Relaxed structures: P63/mmc BaNiO3(10-10) on P3121 GeO2(10-10)

1 cell of BaNiO3(10-10) on 1 of GeO2(10-10), with [0001] along [1-210]; the film is strained by +3.4% and +0.6% in the plane and −0.7% along its normal. The learned potential PET-MAD placed the film on the substrate, for up to three pairs of terminations. DFT then relaxed up to 6 Å on each side of the interface, with the rest of the substrate held and the rest of the film rigid, and the same atoms of each slab alone.

The interface (10 Ba, 15 Ge, 10 Ni and 60 O atoms), relaxed in r2SCAN+rVV10:
95
Lattice="4.9275 0 0 0 5.6507 0 0 0 56" pbc="T T F"
O 3.441 0.476 6.612
O 3.991 3.279 6.577
Ge 4.143 1.817 7.514
Ge 3.369 4.616 7.5
O 0.864 1.375 7.863
O 1.721 4.321 7.992
Ge 0.915 5.577 8.878
O 4.221 4.967 9.033
O 3.461 2.227 9.053
O 1.617 0.401 10.383
Ge 2.655 1.804 10.535
O 1.708 3.222 10.882
O 3.76 1.395 11.837
O 4.369 4.255 12.189
Ge 1.1 3.767 12.423
Ge 3.564 0 12.88
O 1.905 5.162 13.114
O 1.296 2.372 13.466
O 4.19 0.488 14.433
Ge 0.264 1.884 14.785
O 4.19 3.279 15.137
O 1.296 1.395 16.104
O 1.905 4.255 16.456
Ge 3.564 3.767 16.69
Ge 1.1 0 17.147
O 4.369 5.162 17.381
O 3.76 2.372 17.733
O 1.726 0.488 18.701
Ge 2.727 1.884 19.052
O 1.726 3.279 19.404
O 3.76 1.395 20.372
O 4.369 4.255 20.723
Ge 1.1 3.767 20.958
Ge 3.577 0.01 21.409
O 1.914 5.172 21.671
O 1.292 2.437 22.086
O 4.3 0.657 22.903
O 4.302 3.789 23.31
Ge 0.322 2.234 23.605
Ge 0.288 5.143 24.108
O 1.322 0.905 24.401
O 1.523 3.758 24.585
O 4.043 2.126 25.124
Ge 3.162 3.603 25.285
O 4.053 5.109 25.465
Ba 2.326 0.782 26.986
O 2.722 3.537 27.102
O 0.269 2.328 27.933
O 0.286 4.796 27.944
Ni 1.472 3.561 28.59
Ni 3.967 3.563 28.56
O 2.737 2.33 29.273
O 2.732 4.795 29.26
O 0.261 3.563 29.983
Ba 4.828 0.736 30.178
Ba 2.374 3.563 31.8
O 2.222 0.737 31.97
O 4.686 1.969 32.683
O 4.685 5.156 32.687
Ni 0.99 0.738 33.401
Ni 3.454 0.738 33.401
O 2.222 1.97 34.117
O 2.221 5.157 34.118
O 4.686 0.739 34.832
Ba 4.685 3.563 35.008
Ba 2.221 0.738 36.624
O 2.222 3.562 36.8
O 4.685 2.331 37.517
O 4.686 4.794 37.513
Ni 0.99 3.564 38.231
Ni 3.454 3.564 38.231
O 2.221 2.332 38.948
O 2.222 4.796 38.946
O 4.686 3.564 39.662
Ba 4.685 0.738 39.838
Ba 2.221 3.563 41.454
O 2.222 0.737 41.63
O 4.686 1.969 42.343
O 4.685 5.156 42.346
Ni 0.99 0.738 43.06
Ni 3.454 0.738 43.061
O 2.222 1.97 43.776
O 2.221 5.157 43.777
O 4.686 0.739 44.492
Ba 4.685 3.563 44.667
Ba 2.216 0.738 46.263
O 2.23 3.565 46.499
O 4.693 2.315 47.227
O 4.693 4.814 47.226
Ni 1.005 3.565 47.953
Ni 3.451 3.565 47.951
O 2.229 2.302 48.622
O 2.229 4.826 48.624
Ba 4.68 0.743 49.331
O 4.69 3.564 49.349

The strained slab of P63/mmc BaNiO3(10-10) alone (10 Ba, 10 Ni and 30 O atoms), relaxed in r2SCAN+rVV10:
50
Lattice="4.9275 0 0 0 5.6507 0 0 0 35.84" pbc="T T F"
O 2.714 3.56 6.83
Ba 2.426 0.734 6.853
O 0.266 2.307 7.546
O 0.266 4.813 7.546
Ni 1.481 3.56 8.228
Ni 3.959 3.56 8.217
O 2.727 2.321 8.943
O 2.727 4.799 8.943
O 0.259 3.56 9.666
Ba 4.877 0.734 9.903
Ba 2.38 3.56 11.469
O 2.262 0.734 11.668
O 4.726 1.966 12.381
O 4.725 5.153 12.385
Ni 1.03 0.735 13.099
Ni 3.494 0.735 13.1
O 2.263 1.968 13.815
O 2.261 5.154 13.816
O 4.726 0.736 14.531
Ba 4.725 3.56 14.706
Ba 2.262 0.735 16.322
O 2.262 3.559 16.498
O 4.725 2.328 17.215
O 4.726 4.792 17.211
Ni 1.03 3.561 17.929
Ni 3.494 3.561 17.929
O 2.261 2.329 18.646
O 2.263 4.793 18.645
O 4.726 3.561 19.36
Ba 4.725 0.735 19.536
Ba 2.262 3.56 21.152
O 2.262 0.734 21.328
O 4.726 1.966 22.041
O 4.725 5.153 22.045
Ni 1.03 0.735 22.759
Ni 3.494 0.735 22.759
O 2.263 1.968 23.474
O 2.261 5.154 23.476
O 4.726 0.736 24.19
Ba 4.725 3.56 24.366
Ba 2.257 0.735 25.961
O 2.27 3.563 26.198
O 4.733 2.312 26.925
O 4.734 4.811 26.924
Ni 3.492 3.563 27.65
Ni 1.045 3.563 27.651
O 2.269 2.299 28.32
O 2.27 4.823 28.323
Ba 4.72 0.74 29.029
O 4.731 3.561 29.047

The interface (10 Ba, 15 Ge, 10 Ni and 60 O atoms), relaxed in r2SCAN+rVV10:
95
Lattice="4.9275 0 0 0 5.6507 0 0 0 57.6" pbc="T T F"
O 1.282 1.756 6.885
O 1.879 4.441 7.289
Ge 1.12 0.377 7.766
Ge 3.36 4.082 8.027
O 4.401 5.41 8.139
O 3.791 2.586 8.719
O 1.827 0.457 9.443
Ge 2.71 1.862 9.937
O 1.727 3.269 10.301
O 3.753 1.383 11.247
O 4.374 4.265 11.604
Ge 1.099 3.767 11.852
Ge 3.564 0 12.302
O 1.905 5.162 12.536
O 1.296 2.372 12.888
O 4.19 0.488 13.856
Ge 0.264 1.884 14.208
O 4.19 3.279 14.559
O 1.296 1.395 15.527
O 1.905 4.255 15.879
Ge 3.564 3.767 16.113
Ge 1.1 0 16.57
O 4.369 5.162 16.804
O 3.76 2.372 17.155
O 1.726 0.488 18.123
Ge 2.727 1.884 18.475
O 1.726 3.279 18.827
O 3.76 1.395 19.794
O 4.369 4.255 20.146
Ge 1.1 3.767 20.38
Ge 3.564 0 20.837
O 1.905 5.162 21.071
O 1.296 2.372 21.423
O 4.201 0.496 22.38
Ge 0.266 1.891 22.755
O 4.159 3.298 23.007
O 1.886 4.571 24.068
O 1.158 1.519 24.192
Ge 3.47 3.952 24.445
Ge 1.055 0.001 25.204
O 4.233 5.354 25.212
O 3.465 2.742 25.741
O 1.241 4.204 26.632
O 1.43 0.997 26.677
Ge 2.007 2.66 26.734
Ba 3.671 5.401 28.02
O 2.756 2.61 28.399
O 0.366 1.369 29.258
O 0.366 3.813 29.291
Ni 1.611 2.584 29.896
Ni 4.096 2.584 29.934
O 2.846 1.345 30.562
O 2.847 3.808 30.591
O 0.375 2.569 31.318
Ba 0.821 5.408 31.485
Ba 3.244 2.58 33.137
O 3.411 5.405 33.291
O 0.947 0.987 34.004
O 0.946 4.174 34.008
Ni 2.179 5.407 34.722
Ni 4.643 5.407 34.723
O 3.411 0.989 35.438
O 3.41 4.175 35.439
O 0.947 5.407 36.153
Ba 0.947 2.581 36.329
Ba 3.41 5.407 37.945
O 3.411 2.58 38.121
O 0.946 1.349 38.838
O 0.947 3.812 38.834
Ni 2.179 2.582 39.552
Ni 4.643 2.582 39.552
O 3.41 1.35 40.269
O 3.411 3.814 40.267
O 0.947 2.582 40.983
Ba 0.947 5.406 41.159
Ba 3.41 2.581 42.775
O 3.411 5.405 42.951
O 0.947 0.987 43.664
O 0.946 4.174 43.668
Ni 2.179 5.407 44.382
Ni 4.643 5.407 44.382
O 3.411 0.989 45.097
O 3.41 4.175 45.099
O 0.947 5.407 45.813
Ba 0.947 2.581 45.989
Ba 3.405 5.406 47.584
O 3.419 2.583 47.82
O 0.954 1.333 48.548
O 0.955 3.832 48.547
Ni 2.194 2.583 49.274
Ni 4.64 2.583 49.272
O 3.418 1.32 49.943
O 3.418 3.844 49.946
O 0.952 2.582 50.67
Ba 0.942 5.412 50.652
